Relaxed structures: SnBi11Se9O12

A second Sn atom was put on Bi sites at different distances from the first, in Sn-doped Bi4Se3O4. All runs used one cell of 33 atoms, in which the atoms and the lattice relaxed.

SnBi11Se9O12 (Amm2), spin-polarized, relaxed in r2SCAN:
{"group": "Amm2", "cell": {"a": 8.363, "b": 11.535, "c": 13.857}, "sites": [["Bi", "2b", 0.5, 0, 0.0238], ["Bi", "4c", 0.2266, 0, 0.688], ["Bi", "4d", 0, 0.17, 0.5048], ["Bi", "4e", 0.5, 0.1664, 0.5215], ["Bi", "8f", 0.2274, 0.1652, 0.1866], ["O", "2a", 0, 0, 0.5828], ["O", "2b", 0.5, 0, 0.6121], ["O", "4c", 0.2454, 0, 0.091], ["O", "4d", 0, 0.1649, 0.0872], ["O", "4e", 0.5, 0.1699, 0.1116], ["O", "8f", 0.2384, 0.1671, 0.5851], ["Se", "2a", 0, 0, 0.295], ["Se", "4c", 0.3568, 0, 0.3545], ["Se", "4d", 0, 0.1676, 0.7882], ["Se", "8f", 0.3573, 0.1652, 0.8535], ["Sn", "2a", 0, 0, 0.004]]}

SnBi11Se9O12 (Amm2), spin-polarized, relaxed in PBEsol:
{"group": "Amm2", "cell": {"a": 8.27, "b": 11.601, "c": 13.438}, "sites": [["Bi", "2b", 0.5, 0, 0.0175], ["Bi", "4c", 0.231, 0, 0.6881], ["Bi", "4d", 0, 0.1694, 0.5003], ["Bi", "4e", 0.5, 0.1669, 0.5161], ["Bi", "8f", 0.2311, 0.1654, 0.1874], ["O", "2a", 0, 0, 0.5829], ["O", "2b", 0.5, 0, 0.6128], ["O", "4c", 0.244, 0, 0.0893], ["O", "4d", 0, 0.1644, 0.0853], ["O", "4e", 0.5, 0.1691, 0.1119], ["O", "8f", 0.2404, 0.1667, 0.5861], ["Se", "2a", 0, 0, 0.3042], ["Se", "4c", 0.3509, 0, 0.3537], ["Se", "4d", 0, 0.1688, 0.7995], ["Se", "8f", 0.3515, 0.166, 0.853], ["Sn", "2a", 0, 0, 0.001]]}

Sn2Bi10Se9O12 (P1), close pair, relaxed in r2SCAN:
33
Lattice="-8.4356 0.0438 -0.802 0.6159 5.8135 6.8581 -0.671 5.8087 -6.8546" pbc="T T T"
Sn -9.001 5.733 -7.456
Bi -4.494 5.845 -6.949
O -6.713 5.655 -6.334
O -2.556 5.607 -5.673
Bi -2.839 3.855 -4.34
Bi -2.44 7.778 -4.222
Se -7.05 5.693 -3.029
Se -4.648 1.915 -2.615
Se -4.655 5.88 -2.612
Se -1.801 6.117 -1.867
Se -1.804 1.989 -1.713
Bi -8.274 3.793 -0.843
Bi -8.228 7.959 -0.626
Bi -3.67 3.733 -0.398
Bi -3.819 7.622 -0.221
O -6.268 3.869 0.314
O -8.27 1.825 0.413
O -8.307 6.041 0.374
O -6.166 7.991 0.409
O -8.204 9.707 0.92
O -4.113 1.975 0.973
O -1.881 3.936 1.108
O -4.05 5.869 1.066
O -1.91 8.011 1.071
O -4.165 9.726 1.306
Sn -6.241 9.709 1.64
Bi -6.272 2.02 1.694
Bi -6.274 5.69 1.663
Bi -1.88 5.736 2.367
Se -6.39 7.932 3.731
Se -5.614 3.91 3.929
Se -0.118 3.928 3.925
Se -3.26 3.925 4.242

Sn2Bi10Se9O12 (P1), close pair, relaxed in PBEsol:
33
Lattice="-8.3059 0.0223 -0.8007 0.6311 5.7945 6.7425 -0.6574 5.7693 -6.7245" pbc="T T T"
Bi -4.408 5.856 -6.883
O -6.675 5.622 -6.248
O -2.499 5.628 -5.6
Bi -2.486 7.702 -4.298
Bi -2.718 3.852 -4.221
Se -6.979 2.111 -3.065
Se -6.936 5.703 -2.936
Se -6.169 9.63 -2.767
Se -4.518 1.909 -2.581
Se -4.5 5.838 -2.565
Se -3.77 9.645 -2.457
Se -1.797 1.875 -1.858
Se -1.691 5.896 -1.857
Bi -8.172 3.855 -0.855
Bi -8.101 7.845 -0.723
Sn -8.116 11.504 -0.673
Bi -3.684 3.845 -0.334
Bi -3.788 7.629 -0.188
O -6.092 3.879 0.28
O -8.15 1.847 0.36
O -8.164 5.93 0.372
O -6.049 7.873 0.392
O -8.083 9.634 0.806
O -3.963 1.988 1.053
O -1.855 3.877 1.143
O -3.95 5.76 1.088
O -1.86 7.879 1.105
O -4.076 9.624 1.212
Sn -6.142 9.642 1.603
Bi -6.222 2.04 1.715
Bi -6.247 5.652 1.729
Bi -1.909 5.795 2.393
Se -0.008 3.83 3.952

Sn2Bi10Se9O12 (Amm2), middle pair, relaxed in r2SCAN:
{"group": "Amm2", "cell": {"a": 8.417, "b": 11.811, "c": 13.034}, "sites": [["Bi", "4c", 0.2376, 0, 0.6911], ["Bi", "4d", 0, 0.167, 0.5011], ["Bi", "4e", 0.5, 0.1678, 0.5159], ["Bi", "8f", 0.2416, 0.1614, 0.182], ["O", "2a", 0, 0, 0.5926], ["O", "2b", 0.5, 0, 0.6145], ["O", "4c", 0.228, 0, 0.0717], ["O", "4d", 0, 0.163, 0.0847], ["O", "4e", 0.5, 0.1678, 0.1118], ["O", "8f", 0.2411, 0.1678, 0.5879], ["Se", "2a", 0, 0, 0.306], ["Se", "4c", 0.3539, 0, 0.3493], ["Se", "4d", 0, 0.1472, 0.8371], ["Se", "8f", 0.3522, 0.173, 0.8469], ["Sn", "2a", 0, 0, 0.005], ["Sn", "2b", 0.5, 0, 0.0015]]}

Sn2Bi10Se9O12 (Amm2), middle pair, relaxed in PBEsol:
{"group": "Amm2", "cell": {"a": 8.319, "b": 11.77, "c": 12.967}, "sites": [["Bi", "4c", 0.2388, 0, 0.6908], ["Bi", "4d", 0, 0.1667, 0.4993], ["Bi", "4e", 0.5, 0.168, 0.5123], ["Bi", "8f", 0.2422, 0.1621, 0.1833], ["O", "2a", 0, 0, 0.5908], ["O", "2b", 0.5, 0, 0.6134], ["O", "4c", 0.231, 0, 0.072], ["O", "4d", 0, 0.1628, 0.0847], ["O", "4e", 0.5, 0.1665, 0.1114], ["O", "8f", 0.2411, 0.168, 0.5882], ["Se", "2a", 0, 0, 0.3082], ["Se", "4c", 0.3493, 0, 0.3521], ["Se", "4d", 0, 0.1483, 0.8353], ["Se", "8f", 0.3473, 0.1725, 0.8482], ["Sn", "2a", 0, 0, 0.0052], ["Sn", "2b", 0.5, 0, 0.0004]]}

Sn2Bi10Se9O12 (Cm), far pair, relaxed in r2SCAN:
{"group": "Cm", "cell": {"a": 13.537, "b": 11.654, "c": 8.434, "beta": 91.11}, "sites": [["Bi", "2a", 0.2787, 0, 0.2166], ["Bi", "2a", 0.4893, 0.5, 0.4975], ["Bi", "4b", 0.3122, 0.332, 0.2308], ["Bi", "4b", 0.3261, 0.334, 0.7504], ["Bi", "4b", 0.4865, 0.16, 0.4853], ["Bi", "4b", 0.4925, 0.1609, 0.0163], ["O", "2a", 0.3878, 0, 0.985], ["O", "2a", 0.389, 0, 0.512], ["O", "2a", 0.4175, 0.5, 0.7504], ["O", "2a", 0.4187, 0.5, 0.2553], ["O", "4b", 0.402, 0.3296, 0.5101], ["O", "4b", 0.4042, 0.3382, 0.0061], ["O", "4b", 0.4062, 0.1795, 0.2497], ["O", "4b", 0.4183, 0.1545, 0.7524], ["Se", "2a", 0.0969, 0.5, 0.2448], ["Se", "2a", 0.1615, 0.5, 0.8929], ["Se", "2a", 0.1703, 0.5, 0.6055], ["Se", "4b", 0.1647, 0.1688, 0.4041], ["Se", "4b", 0.1745, 0.1511, 0.6967], ["Se", "4b", 0.1873, 0.1802, 0.0415], ["Sn", "2a", 0.3353, 0, 0.7432], ["Sn", "2a", 0.4939, 0.5, 0.0102]]}

Sn2Bi10Se9O12 (Cm), far pair, relaxed in PBEsol:
{"group": "Cm", "cell": {"a": 13.282, "b": 11.662, "c": 8.307, "beta": 91.5}, "sites": [["Bi", "2a", 0.2887, 0, 0.2306], ["Bi", "2a", 0.4941, 0.5, 0.4975], ["Bi", "4b", 0.3108, 0.3327, 0.2348], ["Bi", "4b", 0.3236, 0.3343, 0.749], ["Bi", "4b", 0.4909, 0.1608, 0.4873], ["Bi", "4b", 0.4939, 0.1614, 0.0134], ["O", "2a", 0.3849, 0, 0.9845], ["O", "2a", 0.386, 0, 0.505], ["O", "2a", 0.4162, 0.5, 0.2507], ["O", "2a", 0.4179, 0.5, 0.7482], ["O", "4b", 0.4026, 0.3291, 0.5023], ["O", "4b", 0.4039, 0.171, 0.248], ["O", "4b", 0.4058, 0.3311, 0.0022], ["O", "4b", 0.4194, 0.1535, 0.7485], ["Se", "2a", 0.1098, 0.5, 0.2501], ["Se", "2a", 0.1688, 0.5, 0.8993], ["Se", "2a", 0.1696, 0.5, 0.6004], ["Se", "4b", 0.1628, 0.1698, 0.3974], ["Se", "4b", 0.1697, 0.1516, 0.7117], ["Se", "4b", 0.1778, 0.1779, 0.0477], ["Sn", "2a", 0.3312, 0, 0.7414], ["Sn", "2a", 0.4976, 0.5, 0.0078]]}
